BaGdO6I (P312)

This crystal was built from BaLuO6I (P312; itself a constructed crystal) by replacing Lu by Gd.

Method
We optimised the atoms and lattice with plane-wave PBEsol in VASP, keeping the symmetry. We then ran the hybrid HSE06 (VASP) on the result. For comparison we relaxed it with the machine-learned potential SevenNet-0.

Computing times, on virtual CPUs of a shared Intel Xeon server
Method | k-points | One run
PBEsol (VASP) | 5×5×4 | 4.2 min on 2 CPUs
HSE06 (VASP) | 3×3×3 | 19 min on 8 CPUs
SevenNet-0 | n/a | under 1 s on 1 CPU
One run is the wall time to compute the 9-atom cell from scratch, at fixed geometry with those k-points, plus any analysis of its bands, orbitals and charges, which differs between methods. Semilocal runs correct the energies, forces and stresses of HSE06 (VASP) for a coarse k-mesh, and a single run's time leaves them out.

Spin-orbit coupling is left out of the properties listed below, though the crystal holds I. The formation energy's elemental references include the I2 molecule. PBEsol: Without U the 4f levels lie too near the Fermi level. HSE06: An open 4f shell can settle in one of several states. The HSE06 k-mesh is coarse, which can put its gap about 0.05 eV off. The spins were started parallel, and another order may lie lower.

Properties
Band gap (eV): PBEsol gives 2.05, HSE06 gives 3.83
Formation energy (eV/atom): PBEsol gives −2.034, SevenNet-0 gives −1.961
Spin moment per atom (μB): PBEsol gives 0.78, HSE06 gives 0.78
Volume per atom (Å³): PBEsol gives 16.85, SevenNet-0 gives 17.60
Bulk modulus (GPa): SevenNet-0 gives 71

In PBEsol the valence edge is mainly O p; the conduction edge is mainly O p and I s.

Stability
At 0 K, SevenNet-0 finds no imaginary vibration in a supercell of 72 atoms.

Structure
The crystal is trigonal (P312). Its primitive cell in fractional coordinates:
a, b, c = 5.676, 5.676, 5.435 Å; α, β, γ = 90°, 90°, 120°
O 0.4005 0.0505 0.6994
O 0.9495 0.3499 0.6994
O 0.6501 0.5995 0.6994
O 0.9495 0.5995 0.3006
O 0.6501 0.0505 0.3006
O 0.4005 0.3499 0.3006
I 0.6667 0.3333 0.5
Ba 0 0 0
Gd 0.3333 0.6667 0.5